Relaxed point defects in CuBSe2 (I-42d)

Each is one defect in a periodic cell, named by the atoms that it adds and removes. Nearby atoms may have rearranged, and its site needn't be the most stable one. Unless it was free, the lattice is the bulk crystal's, which may come from another functional.

As in place of one Se atom (AsB12Cu12Se23, charge +1), loosely relaxed in r2SCAN:
48
Lattice="-7.9308 2.6436 -4.8357 -2.6436 7.9308 4.8357 2.6436 7.9308 -4.8357" pbc="T T T"
Cu -5.286 7.954 -7.256
Cu -5.278 13.164 -7.287
B -2.665 10.595 -7.204
Se -6.603 6.376 -6.054
Se -3.954 9.475 -6.011
Se -6.606 11.624 -6.041
Cu -7.934 2.693 -4.808
B -5.307 5.244 -4.847
Cu -2.618 7.901 -4.806
B -5.289 10.553 -4.835
B -0.003 10.582 -4.823
Cu -7.909 13.219 -4.842
B -5.3 15.863 -4.839
As -6.363 3.941 -3.641
Se -4.226 6.587 -3.631
Se 1.069 6.607 -3.643
Se -6.375 9.238 -3.63
Se -1.064 9.248 -3.617
Se -4.221 11.894 -3.637
Se -6.364 14.552 -3.634
Cu -2.657 5.28 -2.419
B -5.283 7.919 -2.447
B -0.009 7.912 -2.424
Cu -7.932 10.599 -2.438
Cu -2.645 10.574 -2.435
B -5.299 13.212 -2.44
Se -1.328 1.588 -1.222
Se -3.951 3.721 -1.177
Se -6.605 6.832 -1.234
Se -1.322 6.839 -1.22
Se -9.249 9.038 -1.2
Se -3.969 9.009 -1.216
Se -6.6 12.139 -1.226
Se -1.319 12.139 -1.219
Se -3.961 14.306 -1.232
Cu -5.271 5.314 0.036
Cu -0.015 5.276 0.007
B -2.637 7.937 -0.035
Cu -5.289 10.569 -0.003
B -2.642 13.215 -0.017
Se -1.575 3.971 1.235
Se -3.698 6.637 1.211
Se -6.87 9.287 1.196
Se -1.568 9.265 1.188
Se -3.724 11.904 1.191
B -2.651 5.298 2.42
Cu -5.294 7.962 2.414
B -2.63 10.597 2.402

As in place of one Se atom (AsB24Cu24Se47, charge -1), relaxed in r2SCAN:
96
Lattice="-7.9308 -7.9308 -4.8357 -7.9308 7.9308 4.8357 -5.2872 5.2872 -9.6713" pbc="T T T"
As -11.683 -1.324 -13.302
Cu -13.188 -0.024 -12.119
Se -11.884 -3.721 -10.866
Se -17.178 1.568 -10.881
Se -11.908 1.574 -10.88
Cu -15.852 -0.001 -9.676
Cu -10.57 0.006 -9.691
B -7.928 2.65 -9.67
B -18.497 2.653 -9.675
B -13.213 2.653 -9.677
Cu -10.582 5.277 -9.661
Cu -21.108 5.298 -9.648
Se -9.01 -3.961 -8.459
Se -12.147 -1.318 -8.473
Se -14.294 1.33 -8.46
Se -9.007 1.32 -8.47
Se -17.436 3.962 -8.461
Se -12.151 3.97 -8.451
Se -6.85 3.973 -8.477
Se -14.306 6.613 -8.464
Se -9.003 6.61 -8.467
Cu -10.589 -2.646 -7.252
B -13.214 0.004 -7.258
B -7.928 0.005 -7.254
Cu -15.877 2.645 -7.255
Cu -10.569 2.643 -7.256
Cu -5.281 2.672 -7.251
B -18.542 5.328 -7.288
B -7.918 5.29 -7.257
Cu -15.884 7.935 -7.253
Cu -10.566 7.942 -7.259
B -13.222 5.3 -7.25
Se -6.603 1.082 -6.055
Se -9.248 4.212 -6.05
Se -9.25 -6.363 -6.05
Se -14.529 -1.074 -6.038
Se -9.251 -1.08 -6.047
Se -11.894 1.079 -6.046
Se -14.541 4.222 -6.041
Se -17.181 6.355 -6.049
Se -11.895 6.375 -6.046
Se -6.611 6.363 -6.045
Se -14.543 9.491 -6.045
B -5.286 5.278 -4.851
B -10.563 -5.289 -4.842
Cu -7.926 -2.653 -4.846
B -15.859 0.001 -4.831
B -10.573 -0.005 -4.839
B -5.289 -0.003 -4.84
Cu -18.5 2.643 -4.834
Cu -7.938 2.637 -4.835
Cu -13.221 2.653 -4.84
B -15.869 5.301 -4.835
B -10.57 5.29 -4.84
Cu -13.23 7.927 -4.821
Se -9.493 -3.969 -3.621
Se -11.653 -1.32 -3.625
Se -6.364 -1.329 -3.633
Se -14.788 1.324 -3.621
Se -9.495 1.314 -3.631
Se -4.214 1.317 -3.63
Se -11.641 3.964 -3.635
Se -6.369 3.964 -3.629
Se -14.786 6.605 -3.613
Se -9.495 6.616 -3.628
Se -11.651 9.259 -3.626
B -5.282 -2.653 -2.418
B -10.571 -2.647 -2.425
Cu -13.224 -0.005 -2.403
Cu -7.924 -0.008 -2.423
Cu -2.639 0.007 -2.416
B -10.574 2.632 -2.417
B -5.291 2.639 -2.423
B -15.86 2.658 -2.406
Cu -13.205 5.279 -2.412
Cu -7.926 5.297 -2.413
B -10.575 7.937 -2.419
Se -9.258 -1.559 -1.213
Se -3.966 -1.568 -1.211
Se -11.895 1.578 -1.213
Se -6.608 1.559 -1.209
Se -14.531 3.72 -1.22
Se -9.25 3.716 -1.215
Se -3.969 3.714 -1.215
Se -11.888 6.858 -1.207
Se -9.251 9.007 -1.207
Cu -10.597 0.007 -0.006
B -13.258 2.601 0.031
B -7.932 2.637 -0.005
Cu -10.588 5.277 0.017
Cu -5.278 5.278 0
Se -12.153 3.967 1.204
Se -6.857 3.958 1.202
Se -9.002 6.603 1.21
B -7.923 5.277 2.422
Se -6.617 6.353 3.619

As in place of one Se atom (AsB24Cu24Se47, atomic moments summing to 0.8 μB), relaxed in r2SCAN:
96
Lattice="-7.9308 -7.9308 -4.8357 -7.9308 7.9308 4.8357 -5.2872 5.2872 -9.6713" pbc="T T T"
Cu -13.213 -2.583 -14.459
As -11.646 -1.321 -13.302
Cu -13.207 -0.053 -12.144
Se -11.877 -3.725 -10.864
Se -11.898 1.545 -10.912
Se -17.187 1.58 -10.875
Cu -10.571 0.006 -9.68
B -13.225 2.628 -9.687
B -7.938 2.632 -9.673
B -18.496 2.661 -9.653
Cu -10.586 5.275 -9.669
Se -9.005 -3.962 -8.465
Se -12.142 -1.32 -8.468
Se -14.301 1.319 -8.464
Se -9.012 1.314 -8.464
Se -12.144 3.95 -8.467
Se -17.42 3.966 -8.453
Se -6.866 3.962 -8.471
Se -14.29 6.609 -8.471
Se -9.019 6.608 -8.465
Cu -10.581 -2.647 -7.252
B -13.215 -0.001 -7.256
B -7.927 -0.001 -7.254
Cu -10.57 2.638 -7.255
B -18.516 5.314 -7.269
B -13.217 5.286 -7.259
B -7.94 5.286 -7.257
Cu -15.858 7.927 -7.254
Cu -15.87 2.637 -7.247
Cu -5.279 2.669 -7.25
Cu -10.57 7.944 -7.249
Se -9.26 -6.346 -6.052
Se -6.604 1.082 -6.053
Se -11.892 6.363 -6.051
Se -14.532 -1.076 -6.04
Se -9.251 -1.078 -6.045
Se -11.894 1.076 -6.047
Se -14.534 4.211 -6.047
Se -9.252 4.205 -6.046
Se -17.175 6.364 -6.046
Se -6.619 6.352 -6.044
Se -14.54 9.495 -6.042
Cu -7.927 -2.651 -4.843
B -15.857 0 -4.834
B -10.574 -0.001 -4.837
B -5.284 -0.001 -4.844
Cu -18.492 2.635 -4.829
Cu -7.938 2.635 -4.828
Cu -13.213 2.651 -4.84
B -15.861 5.292 -4.839
B -10.57 5.287 -4.841
B -5.277 5.275 -4.842
Cu -13.223 7.925 -4.827
Cu -7.93 7.927 -4.844
Se -9.511 -3.96 -3.621
Se -11.66 -1.315 -3.625
Se -6.359 -1.327 -3.637
Se -14.786 1.324 -3.626
Se -9.494 1.311 -3.622
Se -4.21 1.319 -3.626
Se -11.638 3.96 -3.633
Se -6.364 3.964 -3.629
Se -14.783 6.607 -3.622
Se -9.495 6.612 -3.631
Se -11.649 9.257 -3.625
B -5.275 -2.656 -2.439
B -10.584 -2.632 -2.419
Cu -13.224 -0.003 -2.411
Cu -7.918 -0.009 -2.418
Cu -2.64 0.008 -2.414
B -10.566 2.64 -2.415
B -5.287 2.643 -2.421
B -15.85 2.663 -2.418
Cu -13.203 5.282 -2.426
Cu -7.924 5.299 -2.418
B -10.571 7.934 -2.418
Se -9.254 -1.568 -1.215
Se -3.97 -1.576 -1.213
Se -11.887 1.571 -1.216
Se -6.604 1.569 -1.208
Se -14.527 3.729 -1.225
Se -9.243 3.725 -1.212
Se -3.969 3.723 -1.214
Se -11.889 6.853 -1.212
Se -9.25 9.003 -1.207
Cu -10.577 0.006 -0.008
B -13.23 2.62 0.008
B -2.654 2.646 0
B -7.925 2.65 0
Cu -10.577 5.286 0.005
Cu -5.283 5.283 0
Se -12.132 3.963 1.2
Se -6.854 3.979 1.221
Se -9.006 6.61 1.213
B -7.934 5.302 2.436
Se -6.612 6.395 3.66
